Relaxed structures from a DFT study of the reaction In (adatom) + Si (top layer) → In (top layer) + Si (adatom) (an adatom's exchange into the top layer) on clean Si(001)-2×1, strained by −3.0% in its plane

They can include metastable forms and reference structures, such as a clean host or a free molecule. Learned potentials proposed many of the starting structures, and made any amorphous part.

A slab (H32InSi112, net moment 1 μB), relaxed in r2SCAN+rVV10 with the first 64 atoms held:
145
Lattice="14.9135 0 0 0 14.9135 0 0 0 25" pbc="T T F"
H 1.864 0.753 6
H 5.593 0.753 6
H 9.321 0.753 6
H 13.049 0.753 6
H 1.864 2.975 6
H 5.593 2.975 6
H 9.321 2.975 6
H 13.049 2.975 6
H 1.864 4.482 6
H 5.593 4.482 6
H 9.321 4.482 6
H 13.049 4.482 6
H 1.864 6.704 6
H 5.593 6.704 6
H 9.321 6.704 6
H 13.049 6.704 6
H 1.864 8.21 6
H 5.593 8.21 6
H 9.321 8.21 6
H 13.049 8.21 6
H 1.864 10.432 6
H 5.593 10.432 6
H 9.321 10.432 6
H 13.049 10.432 6
H 1.864 11.938 6
H 5.593 11.938 6
H 9.321 11.938 6
H 13.049 11.938 6
H 1.864 14.16 6
H 5.593 14.16 6
H 9.321 14.16 6
H 13.049 14.16 6
Si 1.864 1.864 6.993
Si 5.593 1.864 6.993
Si 9.321 1.864 6.993
Si 13.049 1.864 6.993
Si 1.864 5.593 6.993
Si 5.593 5.593 6.993
Si 9.321 5.593 6.993
Si 13.049 5.593 6.993
Si 1.864 9.321 6.993
Si 5.593 9.321 6.993
Si 9.321 9.321 6.993
Si 13.049 9.321 6.993
Si 1.864 13.049 6.993
Si 5.593 13.049 6.993
Si 9.321 13.049 6.993
Si 13.049 13.049 6.993
Si 0 1.864 8.38
Si 3.728 1.864 8.38
Si 7.457 1.864 8.38
Si 11.185 1.864 8.38
Si 0 5.593 8.38
Si 3.728 5.593 8.38
Si 7.457 5.593 8.38
Si 11.185 5.593 8.38
Si 0 9.321 8.38
Si 3.728 9.321 8.38
Si 7.457 9.321 8.38
Si 11.185 9.321 8.38
Si 0 13.049 8.38
Si 3.728 13.049 8.38
Si 7.457 13.049 8.38
Si 11.185 13.049 8.38
Si 3.79 0.001 9.771
Si 7.423 0.005 9.759
Si 11.236 0.001 9.766
Si 14.897 0.003 9.759
Si 3.756 3.727 9.767
Si 7.405 3.726 9.776
Si 11.205 3.726 9.766
Si 14.859 3.729 9.766
Si 3.793 7.459 9.774
Si 7.44 7.457 9.772
Si 11.239 7.458 9.774
Si 14.893 7.459 9.77
Si 3.75 11.183 9.766
Si 7.388 11.181 9.767
Si 11.199 11.185 9.765
Si 14.853 11.182 9.762
Si 1.885 0.005 11.063
Si 9.324 0 11.052
Si 1.849 3.728 11.062
Si 9.308 3.717 11.079
Si 1.888 7.464 11.069
Si 9.341 7.46 11.081
Si 1.841 11.177 11.057
Si 9.289 11.155 11.058
Si 13.078 0.015 11.225
Si 13.027 3.741 11.237
Si 13.074 7.466 11.247
Si 13.024 11.172 11.23
Si 5.572 3.728 11.253
Si 5.625 7.463 11.257
Si 5.56 11.177 11.253
Si 5.618 14.91 11.254
Si 9.338 1.84 12.444
Si 1.877 1.867 12.431
Si 1.871 5.593 12.422
Si 9.329 5.585 12.433
Si 1.862 9.328 12.443
Si 1.86 13.045 12.409
Si 9.244 13.04 12.378
Si 9.334 9.316 12.455
Si 13.049 13.054 12.624
Si 5.605 1.862 12.686
Si 13.076 1.877 12.658
Si 5.606 5.593 12.684
Si 13.052 5.6 12.673
Si 5.609 9.324 12.7
Si 13.029 9.325 12.685
Si 5.582 13.042 12.682
Si 11.045 13.1 13.814
Si 0.072 12.958 13.943
Si 3.65 1.744 13.988
Si 11.143 1.786 13.972
Si 0.096 2.01 13.98
Si 7.56 1.976 13.995
Si 0.095 5.494 13.966
Si 7.56 5.481 13.986
Si 3.646 5.709 13.973
Si 11.109 5.728 13.984
Si 3.642 9.21 13.997
Si 11.084 9.26 13.996
Si 0.066 9.456 13.981
Si 7.564 9.457 14.008
Si 7.53 12.879 13.991
Si 3.62 13.155 13.972
Si 0.98 0.019 14.715
Si 2.742 3.729 14.723
Si 10.209 3.752 14.737
Si 0.986 7.48 14.723
Si 8.466 7.467 14.729
Si 2.712 11.183 14.747
Si 8.404 14.873 14.71
Si 10.394 11.212 15.055
Si 10.665 14.857 15.353
Si 8.007 3.73 15.522
Si 0.537 3.755 15.517
Si 3.188 7.452 15.513
Si 10.669 7.479 15.504
Si 0.475 11.224 15.501
Si 3.181 14.903 15.51
Si 8.023 11.188 15.567
In 12.141 12.676 16.653

A slab (H32InSi112, net moment 1 μB), relaxed in r2SCAN+rVV10 with the first 64 atoms held:
145
Lattice="14.9135 0 0 0 14.9135 0 0 0 25" pbc="T T F"
H 1.864 0.753 6
H 5.593 0.753 6
H 9.321 0.753 6
H 13.049 0.753 6
H 1.864 2.975 6
H 5.593 2.975 6
H 9.321 2.975 6
H 13.049 2.975 6
H 1.864 4.482 6
H 5.593 4.482 6
H 9.321 4.482 6
H 13.049 4.482 6
H 1.864 6.704 6
H 5.593 6.704 6
H 9.321 6.704 6
H 13.049 6.704 6
H 1.864 8.21 6
H 5.593 8.21 6
H 9.321 8.21 6
H 13.049 8.21 6
H 1.864 10.432 6
H 5.593 10.432 6
H 9.321 10.432 6
H 13.049 10.432 6
H 1.864 11.938 6
H 5.593 11.938 6
H 9.321 11.938 6
H 13.049 11.938 6
H 1.864 14.16 6
H 5.593 14.16 6
H 9.321 14.16 6
H 13.049 14.16 6
Si 1.864 1.864 6.993
Si 5.593 1.864 6.993
Si 9.321 1.864 6.993
Si 13.049 1.864 6.993
Si 1.864 5.593 6.993
Si 5.593 5.593 6.993
Si 9.321 5.593 6.993
Si 13.049 5.593 6.993
Si 1.864 9.321 6.993
Si 5.593 9.321 6.993
Si 9.321 9.321 6.993
Si 13.049 9.321 6.993
Si 1.864 13.049 6.993
Si 5.593 13.049 6.993
Si 9.321 13.049 6.993
Si 13.049 13.049 6.993
Si 0 1.864 8.38
Si 3.728 1.864 8.38
Si 7.457 1.864 8.38
Si 11.185 1.864 8.38
Si 0 5.593 8.38
Si 3.728 5.593 8.38
Si 7.457 5.593 8.38
Si 11.185 5.593 8.38
Si 0 9.321 8.38
Si 3.728 9.321 8.38
Si 7.457 9.321 8.38
Si 11.185 9.321 8.38
Si 0 13.049 8.38
Si 3.728 13.049 8.38
Si 7.457 13.049 8.38
Si 11.185 13.049 8.38
Si 7.442 0 9.773
Si 11.239 -0.001 9.774
Si 3.757 3.729 9.767
Si 7.405 3.731 9.775
Si 11.206 3.731 9.766
Si 14.86 3.727 9.766
Si 3.789 7.456 9.77
Si 7.422 7.452 9.758
Si 11.236 7.456 9.766
Si 14.896 7.454 9.759
Si 3.749 11.187 9.766
Si 7.388 11.189 9.767
Si 11.199 11.185 9.765
Si 14.853 11.188 9.763
Si 3.793 14.912 9.774
Si 14.893 14.912 9.77
Si 1.849 3.726 11.061
Si 9.308 3.742 11.079
Si 1.884 7.454 11.062
Si 9.324 7.459 11.051
Si 1.841 11.19 11.059
Si 9.289 11.217 11.059
Si 1.888 14.907 11.069
Si 9.342 14.911 11.084
Si 13.028 3.715 11.236
Si 13.078 7.444 11.226
Si 13.024 11.198 11.231
Si 13.074 14.905 11.248
Si 5.572 3.727 11.252
Si 5.617 7.459 11.252
Si 5.559 11.192 11.252
Si 5.625 14.906 11.256
Si 1.871 1.863 12.426
Si 9.33 1.875 12.434
Si 1.876 5.59 12.425
Si 9.337 5.619 12.442
Si 1.859 9.324 12.416
Si 9.245 9.332 12.377
Si 1.862 13.042 12.44
Si 9.334 13.054 12.457
Si 13.049 9.318 12.626
Si 5.606 1.862 12.683
Si 13.053 1.858 12.673
Si 5.603 5.593 12.684
Si 13.077 5.58 12.657
Si 5.582 9.326 12.68
Si 5.608 13.045 12.699
Si 13.029 13.045 12.686
Si 11.045 9.274 13.816
Si 3.648 1.744 13.978
Si 11.111 1.73 13.986
Si 0.093 1.967 13.971
Si 7.56 1.973 13.985
Si 0.099 5.452 13.975
Si 7.558 5.477 13.994
Si 3.647 5.709 13.982
Si 11.143 5.671 13.968
Si 3.623 9.21 13.976
Si 0.069 9.417 13.95
Si 7.529 9.49 13.987
Si 0.069 12.92 13.977
Si 7.562 12.911 14.008
Si 11.084 13.106 13.997
Si 3.64 13.157 13.992
Si 2.741 3.724 14.722
Si 10.211 3.705 14.736
Si 0.981 7.442 14.715
Si 8.401 7.494 14.706
Si 2.715 11.183 14.746
Si 0.987 14.895 14.724
Si 8.465 14.899 14.727
Si 10.394 11.157 15.063
Si 10.662 7.511 15.348
Si 3.189 -0.001 15.513
Si 0.538 3.709 15.516
Si 8.007 3.724 15.52
Si 3.182 7.46 15.509
Si 0.479 11.155 15.501
Si 10.668 14.89 15.499
Si 8.02 11.179 15.567
In 12.126 9.677 16.663

A slab (H32InSi112, net moment 1 μB), relaxed in r2SCAN+rVV10 with the first 64 atoms held:
145
Lattice="14.9135 0 0 0 14.9135 0 0 0 25" pbc="T T F"
H 1.864 0.753 6
H 5.593 0.753 6
H 9.321 0.753 6
H 13.049 0.753 6
H 1.864 2.975 6
H 5.593 2.975 6
H 9.321 2.975 6
H 13.049 2.975 6
H 1.864 4.482 6
H 5.593 4.482 6
H 9.321 4.482 6
H 13.049 4.482 6
H 1.864 6.704 6
H 5.593 6.704 6
H 9.321 6.704 6
H 13.049 6.704 6
H 1.864 8.21 6
H 5.593 8.21 6
H 9.321 8.21 6
H 13.049 8.21 6
H 1.864 10.432 6
H 5.593 10.432 6
H 9.321 10.432 6
H 13.049 10.432 6
H 1.864 11.938 6
H 5.593 11.938 6
H 9.321 11.938 6
H 13.049 11.938 6
H 1.864 14.16 6
H 5.593 14.16 6
H 9.321 14.16 6
H 13.049 14.16 6
Si 1.864 1.864 6.993
Si 5.593 1.864 6.993
Si 9.321 1.864 6.993
Si 13.049 1.864 6.993
Si 1.864 5.593 6.993
Si 5.593 5.593 6.993
Si 9.321 5.593 6.993
Si 13.049 5.593 6.993
Si 1.864 9.321 6.993
Si 5.593 9.321 6.993
Si 9.321 9.321 6.993
Si 13.049 9.321 6.993
Si 1.864 13.049 6.993
Si 5.593 13.049 6.993
Si 9.321 13.049 6.993
Si 13.049 13.049 6.993
Si 0 1.864 8.38
Si 3.728 1.864 8.38
Si 7.457 1.864 8.38
Si 11.185 1.864 8.38
Si 0 5.593 8.38
Si 3.728 5.593 8.38
Si 7.457 5.593 8.38
Si 11.185 5.593 8.38
Si 0 9.321 8.38
Si 3.728 9.321 8.38
Si 7.457 9.321 8.38
Si 11.185 9.321 8.38
Si 0 13.049 8.38
Si 3.728 13.049 8.38
Si 7.457 13.049 8.38
Si 11.185 13.049 8.38
Si 7.403 0 9.774
Si 11.2 0 9.772
Si 14.848 -0.001 9.774
Si 3.783 3.727 9.766
Si 7.436 3.73 9.766
Si 11.237 3.731 9.775
Si 14.886 3.729 9.767
Si 3.745 7.454 9.759
Si 7.405 7.457 9.767
Si 11.219 7.452 9.759
Si 14.852 7.456 9.77
Si 3.788 11.188 9.763
Si 7.443 11.185 9.765
Si 11.254 11.188 9.768
Si 14.892 11.187 9.766
Si 3.749 14.912 9.77
Si 1.879 3.728 11.062
Si 9.334 3.736 11.078
Si 1.843 7.454 11.063
Si 9.318 7.456 11.052
Si 1.886 11.192 11.058
Si 9.352 11.213 11.059
Si 1.841 14.908 11.068
Si 9.3 14.909 11.084
Si 5.615 3.716 11.237
Si 5.564 7.444 11.226
Si 5.617 11.198 11.231
Si 5.568 14.905 11.248
Si 13.071 3.728 11.252
Si 13.025 7.461 11.252
Si 13.082 11.193 11.252
Si 13.016 14.909 11.255
Si 1.857 1.864 12.424
Si 9.314 1.871 12.437
Si 1.852 5.59 12.428
Si 9.305 5.614 12.439
Si 1.867 9.325 12.412
Si 9.396 9.329 12.38
Si 1.865 13.044 12.441
Si 9.306 13.051 12.456
Si 5.591 9.317 12.628
Si 5.589 1.858 12.675
Si 13.037 1.864 12.685
Si 5.566 5.58 12.658
Si 13.039 5.595 12.682
Si 13.059 9.328 12.681
Si 5.612 13.046 12.686
Si 13.033 13.048 12.697
Si 7.596 9.271 13.818
Si 3.655 9.419 13.948
Si 0.082 1.745 13.976
Si 7.532 1.726 13.987
Si 3.634 1.968 13.969
Si 11.084 1.982 13.99
Si 3.63 5.455 13.977
Si 11.082 5.484 13.988
Si 0.08 5.709 13.984
Si 7.502 5.669 13.969
Si 0.106 9.21 13.975
Si 11.113 9.499 13.99
Si 3.659 12.921 13.978
Si 11.078 12.921 14.003
Si 7.557 13.104 13.997
Si 0.086 13.159 13.993
Si 0.987 3.725 14.722
Si 8.434 3.702 14.736
Si 2.746 7.444 14.715
Si 10.24 7.503 14.702
Si 1.011 11.185 14.744
Si 2.74 14.897 14.723
Si 10.175 14.909 14.729
Si 8.242 11.154 15.066
Si 7.982 7.51 15.352
Si 0.538 0.001 15.514
Si 3.191 3.71 15.515
Si 10.636 3.735 15.521
Si 0.545 7.462 15.51
Si 3.246 11.156 15.5
Si 7.972 14.887 15.502
Si 10.617 11.19 15.561
In 6.5 9.685 16.662

A slab (H32InSi112, net moment 1 μB), relaxed in r2SCAN+rVV10 with the first 64 atoms held:
145
Lattice="14.9135 0 0 0 14.9135 0 0 0 25" pbc="T T F"
H 1.864 0.753 6
H 5.593 0.753 6
H 9.321 0.753 6
H 13.049 0.753 6
H 1.864 2.975 6
H 5.593 2.975 6
H 9.321 2.975 6
H 13.049 2.975 6
H 1.864 4.482 6
H 5.593 4.482 6
H 9.321 4.482 6
H 13.049 4.482 6
H 1.864 6.704 6
H 5.593 6.704 6
H 9.321 6.704 6
H 13.049 6.704 6
H 1.864 8.21 6
H 5.593 8.21 6
H 9.321 8.21 6
H 13.049 8.21 6
H 1.864 10.432 6
H 5.593 10.432 6
H 9.321 10.432 6
H 13.049 10.432 6
H 1.864 11.938 6
H 5.593 11.938 6
H 9.321 11.938 6
H 13.049 11.938 6
H 1.864 14.16 6
H 5.593 14.16 6
H 9.321 14.16 6
H 13.049 14.16 6
Si 1.864 1.864 6.993
Si 5.593 1.864 6.993
Si 9.321 1.864 6.993
Si 13.049 1.864 6.993
Si 1.864 5.593 6.993
Si 5.593 5.593 6.993
Si 9.321 5.593 6.993
Si 13.049 5.593 6.993
Si 1.864 9.321 6.993
Si 5.593 9.321 6.993
Si 9.321 9.321 6.993
Si 13.049 9.321 6.993
Si 1.864 13.049 6.993
Si 5.593 13.049 6.993
Si 9.321 13.049 6.993
Si 13.049 13.049 6.993
Si 0 1.864 8.38
Si 3.728 1.864 8.38
Si 7.457 1.864 8.38
Si 11.185 1.864 8.38
Si 0 5.593 8.38
Si 3.728 5.593 8.38
Si 7.457 5.593 8.38
Si 11.185 5.593 8.38
Si 0 9.321 8.38
Si 3.728 9.321 8.38
Si 7.457 9.321 8.38
Si 11.185 9.321 8.38
Si 0 13.049 8.38
Si 3.728 13.049 8.38
Si 7.457 13.049 8.38
Si 11.185 13.049 8.38
Si 3.756 -0.001 9.767
Si 14.859 0.001 9.766
Si 3.793 3.73 9.774
Si 7.441 3.728 9.772
Si 11.239 3.729 9.774
Si 14.893 3.731 9.77
Si 3.749 7.454 9.766
Si 7.388 7.453 9.767
Si 11.199 7.457 9.765
Si 14.854 7.454 9.763
Si 3.789 11.186 9.77
Si 7.423 11.19 9.759
Si 11.237 11.186 9.767
Si 14.897 11.188 9.759
Si 7.405 14.911 9.775
Si 11.206 14.911 9.766
Si 1.849 -0.001 11.062
Si 1.888 3.735 11.069
Si 9.342 3.732 11.083
Si 1.841 7.449 11.058
Si 9.289 7.427 11.059
Si 1.885 11.189 11.063
Si 9.324 11.185 11.051
Si 9.308 14.903 11.078
Si 13.027 0.013 11.237
Si 13.074 3.738 11.247
Si 13.025 7.445 11.231
Si 13.078 11.199 11.226
Si 5.571 -0.001 11.252
Si 5.625 3.734 11.256
Si 5.56 7.449 11.252
Si 5.617 11.181 11.253
Si 1.871 1.865 12.422
Si 9.329 1.856 12.434
Si 1.862 5.599 12.444
Si 1.86 9.316 12.41
Si 9.247 9.312 12.379
Si 9.338 13.026 12.441
Si 1.876 13.051 12.431
Si 9.334 5.59 12.456
Si 13.049 9.326 12.627
Si 5.606 1.864 12.684
Si 13.052 1.872 12.673
Si 5.609 5.594 12.699
Si 13.03 5.598 12.686
Si 5.582 9.314 12.681
Si 5.603 13.046 12.684
Si 13.077 13.063 12.658
Si 11.046 9.372 13.818
Si 0.073 9.23 13.945
Si 0.095 1.766 13.966
Si 7.56 1.75 13.986
Si 3.646 1.98 13.973
Si 11.109 1.999 13.984
Si 3.643 5.48 13.996
Si 11.085 5.536 13.996
Si 0.067 5.726 13.981
Si 7.563 5.725 14.007
Si 7.53 9.148 13.989
Si 3.621 9.428 13.972
Si 3.649 12.929 13.988
Si 11.142 12.971 13.969
Si 0.096 13.194 13.98
Si 7.559 13.159 13.992
Si 2.742 0 14.723
Si 10.21 0.023 14.737
Si 8.466 3.737 14.728
Si 0.987 3.751 14.723
Si 2.716 7.455 14.745
Si 8.406 11.142 14.705
Si 0.979 11.204 14.717
Si 10.398 7.486 15.062
Si 10.665 11.132 15.354
Si 0.538 0.026 15.516
Si 3.189 3.723 15.513
Si 10.67 3.752 15.5
Si 0.48 7.494 15.5
Si 3.182 11.175 15.51
Si 8.007 14.912 15.52
Si 8.024 7.457 15.565
In 12.149 8.954 16.656

A slab (H32InSi112, net moment 1 μB), relaxed in r2SCAN+rVV10 with the first 64 atoms held:
145
Lattice="14.9135 0 0 0 14.9135 0 0 0 25" pbc="T T F"
H 1.864 0.753 6
H 5.593 0.753 6
H 9.321 0.753 6
H 13.049 0.753 6
H 1.864 2.975 6
H 5.593 2.975 6
H 9.321 2.975 6
H 13.049 2.975 6
H 1.864 4.482 6
H 5.593 4.482 6
H 9.321 4.482 6
H 13.049 4.482 6
H 1.864 6.704 6
H 5.593 6.704 6
H 9.321 6.704 6
H 13.049 6.704 6
H 1.864 8.21 6
H 5.593 8.21 6
H 9.321 8.21 6
H 13.049 8.21 6
H 1.864 10.432 6
H 5.593 10.432 6
H 9.321 10.432 6
H 13.049 10.432 6
H 1.864 11.938 6
H 5.593 11.938 6
H 9.321 11.938 6
H 13.049 11.938 6
H 1.864 14.16 6
H 5.593 14.16 6
H 9.321 14.16 6
H 13.049 14.16 6
Si 1.864 1.864 6.993
Si 5.593 1.864 6.993
Si 9.321 1.864 6.993
Si 13.049 1.864 6.993
Si 1.864 5.593 6.993
Si 5.593 5.593 6.993
Si 9.321 5.593 6.993
Si 13.049 5.593 6.993
Si 1.864 9.321 6.993
Si 5.593 9.321 6.993
Si 9.321 9.321 6.993
Si 13.049 9.321 6.993
Si 1.864 13.049 6.993
Si 5.593 13.049 6.993
Si 9.321 13.049 6.993
Si 13.049 13.049 6.993
Si 0 1.864 8.38
Si 3.728 1.864 8.38
Si 7.457 1.864 8.38
Si 11.185 1.864 8.38
Si 0 5.593 8.38
Si 3.728 5.593 8.38
Si 7.457 5.593 8.38
Si 11.185 5.593 8.38
Si 0 9.321 8.38
Si 3.728 9.321 8.38
Si 7.457 9.321 8.38
Si 11.185 9.321 8.38
Si 0 13.049 8.38
Si 3.728 13.049 8.38
Si 7.457 13.049 8.38
Si 11.185 13.049 8.38
Si 3.77 0.003 9.763
Si 7.445 0.003 9.76
Si 14.88 -0.001 9.772
Si 3.746 3.728 9.766
Si 7.399 3.728 9.768
Si 11.207 3.728 9.772
Si 14.854 3.729 9.772
Si 3.77 7.453 9.762
Si 7.444 7.454 9.76
Si 11.251 7.459 9.779
Si 14.879 7.458 9.771
Si 3.744 11.185 9.759
Si 7.408 11.185 9.762
Si 11.23 11.185 9.763
Si 14.847 11.185 9.773
Si 11.252 14.912 9.779
Si 9.32 11.183 11.041
Si 9.343 -0.001 11.07
Si 1.843 3.729 11.07
Si 9.298 3.728 11.069
Si 1.871 7.461 11.067
Si 9.343 7.457 11.07
Si 1.84 11.186 11.058
Si 1.871 14.911 11.068
Si 5.614 0.027 11.209
Si 5.567 3.728 11.24
Si 5.614 7.429 11.208
Si 5.57 11.185 11.219
Si 13.026 3.728 11.257
Si 13.076 7.477 11.279
Si 13.03 11.185 11.276
Si 13.076 14.892 11.279
Si 1.868 1.863 12.43
Si 9.327 1.863 12.437
Si 1.868 5.597 12.429
Si 9.326 5.593 12.436
Si 1.851 9.327 12.419
Si 9.376 9.335 12.409
Si 1.851 13.045 12.421
Si 9.377 13.033 12.405
Si 5.565 9.294 12.607
Si 5.565 13.075 12.608
Si 5.598 1.868 12.669
Si 13.062 1.86 12.69
Si 5.598 5.589 12.669
Si 13.061 5.596 12.691
Si 13.059 9.34 12.74
Si 13.058 13.029 12.741
Si 3.631 9.208 13.911
Si 7.531 9.348 13.853
Si 7.533 13.024 13.851
Si 3.631 13.162 13.912
Si 3.653 1.749 13.972
Si 11.104 1.754 13.988
Si 0.105 1.97 13.994
Si 7.541 1.994 13.985
Si 0.105 5.484 13.994
Si 7.542 5.466 13.984
Si 3.651 5.709 13.971
Si 11.103 5.707 13.987
Si 11.062 9.262 14.021
Si 0.13 9.471 14.027
Si 0.13 12.895 14.029
Si 11.061 13.108 14.019
Si 8.479 0.033 14.718
Si 2.75 3.729 14.725
Si 10.193 3.73 14.729
Si 8.479 7.427 14.721
Si 1.025 7.469 14.728
Si 1.023 14.897 14.73
Si 3.04 11.184 15.006
Si 7.998 11.187 15.224
Si 10.439 11.185 15.205
Si 0.552 3.727 15.518
Si 7.988 3.73 15.523
Si 3.245 7.479 15.48
Si 10.668 7.463 15.51
Si 3.245 14.891 15.479
Si 10.667 14.908 15.507
Si 0.661 11.182 15.607
In 5.453 11.186 16.19

A slab (H32InSi112, net moment 1 μB), relaxed in r2SCAN+rVV10 with the first 64 atoms held:
145
Lattice="14.9135 0 0 0 14.9135 0 0 0 25" pbc="T T F"
H 1.864 0.753 6
H 5.593 0.753 6
H 9.321 0.753 6
H 13.049 0.753 6
H 1.864 2.975 6
H 5.593 2.975 6
H 9.321 2.975 6
H 13.049 2.975 6
H 1.864 4.482 6
H 5.593 4.482 6
H 9.321 4.482 6
H 13.049 4.482 6
H 1.864 6.704 6
H 5.593 6.704 6
H 9.321 6.704 6
H 13.049 6.704 6
H 1.864 8.21 6
H 5.593 8.21 6
H 9.321 8.21 6
H 13.049 8.21 6
H 1.864 10.432 6
H 5.593 10.432 6
H 9.321 10.432 6
H 13.049 10.432 6
H 1.864 11.938 6
H 5.593 11.938 6
H 9.321 11.938 6
H 13.049 11.938 6
H 1.864 14.16 6
H 5.593 14.16 6
H 9.321 14.16 6
H 13.049 14.16 6
Si 1.864 1.864 6.993
Si 5.593 1.864 6.993
Si 9.321 1.864 6.993
Si 13.049 1.864 6.993
Si 1.864 5.593 6.993
Si 5.593 5.593 6.993
Si 9.321 5.593 6.993
Si 13.049 5.593 6.993
Si 1.864 9.321 6.993
Si 5.593 9.321 6.993
Si 9.321 9.321 6.993
Si 13.049 9.321 6.993
Si 1.864 13.049 6.993
Si 5.593 13.049 6.993
Si 9.321 13.049 6.993
Si 13.049 13.049 6.993
Si 0 1.864 8.38
Si 3.728 1.864 8.38
Si 7.457 1.864 8.38
Si 11.185 1.864 8.38
Si 0 5.593 8.38
Si 3.728 5.593 8.38
Si 7.457 5.593 8.38
Si 11.185 5.593 8.38
Si 0 9.321 8.38
Si 3.728 9.321 8.38
Si 7.457 9.321 8.38
Si 11.185 9.321 8.38
Si 0 13.049 8.38
Si 3.728 13.049 8.38
Si 7.457 13.049 8.38
Si 11.185 13.049 8.38
Si 3.767 0.005 9.764
Si 7.455 0 9.764
Si 11.247 0.003 9.766
Si 14.906 0.004 9.757
Si 3.77 3.723 9.777
Si 7.407 3.726 9.78
Si 11.197 3.726 9.779
Si 14.859 3.73 9.768
Si 3.777 7.462 9.782
Si 7.44 7.46 9.767
Si 11.225 7.461 9.778
Si 14.892 7.455 9.76
Si 3.72 11.174 9.751
Si 7.405 11.186 9.766
Si 11.202 11.182 9.763
Si 14.857 11.184 9.768
Si 9.357 0.022 11.079
Si 1.854 3.726 11.058
Si 9.296 3.71 11.103
Si 1.867 7.474 11.082
Si 9.327 7.479 11.1
Si 1.837 11.187 11.081
Si 9.304 11.205 11.076
Si 1.876 14.9 11.086
Si 5.612 0.036 11.196
Si 13.091 0.028 11.217
Si 13.028 3.735 11.244
Si 5.627 7.441 11.242
Si 13.073 7.443 11.226
Si 5.543 11.146 11.19
Si 13.022 11.186 11.23
Si 5.588 3.698 11.274
Si 1.879 1.865 12.43
Si 1.868 5.593 12.419
Si 9.316 5.599 12.442
Si 9.415 13.065 12.44
Si 9.301 1.849 12.489
Si 1.839 9.335 12.468
Si 9.286 9.367 12.474
Si 1.88 13.038 12.469
Si 5.544 13.043 12.526
Si 13.063 9.305 12.638
Si 13.105 13.074 12.617
Si 5.65 1.829 12.73
Si 13.062 1.876 12.671
Si 5.606 5.58 12.684
Si 13.052 5.597 12.68
Si 5.582 9.313 12.668
Si 7.496 13.031 13.747
Si 3.64 9.121 13.927
Si 3.698 13.227 13.921
Si 3.662 1.737 13.97
Si 11.12 1.753 13.979
Si 0.101 1.971 13.976
Si 7.545 5.443 14.003
Si 0.099 5.49 13.973
Si 3.642 5.692 13.96
Si 11.095 5.714 13.981
Si 11.125 9.206 13.953
Si 7.49 9.426 14.034
Si 0.033 9.482 14.025
Si 0.065 12.903 14.005
Si 11.212 13.26 13.962
Si 7.593 1.811 14.091
Si 2.73 3.711 14.716
Si 10.205 3.723 14.735
Si 0.988 7.492 14.713
Si 10.418 11.252 14.68
Si 1.012 14.89 14.707
Si 8.435 7.435 14.756
In 2.605 11.195 15.156
Si 8.38 14.776 15.21
Si 8.149 11.316 15.297
Si 10.756 0.022 15.54
Si 0.536 3.731 15.513
Si 8.009 3.679 15.511
Si 3.187 7.432 15.52
Si 10.649 7.475 15.5
Si 3.217 14.908 15.518
Si 0.053 11.202 15.668
Si 6.888 13.183 16.059
